Relaxed crystal structures

Co3Ir (P63/mmc), relaxed in r2SCAN:
{"group": "P6_3/mmc", "cell": {"a": 5.144, "c": 4.113}, "sites": [["Ir", "2c", "1/3", "2/3", 0.25], ["Co", "6h", 0.8377, 0.6754, 0.25]]}
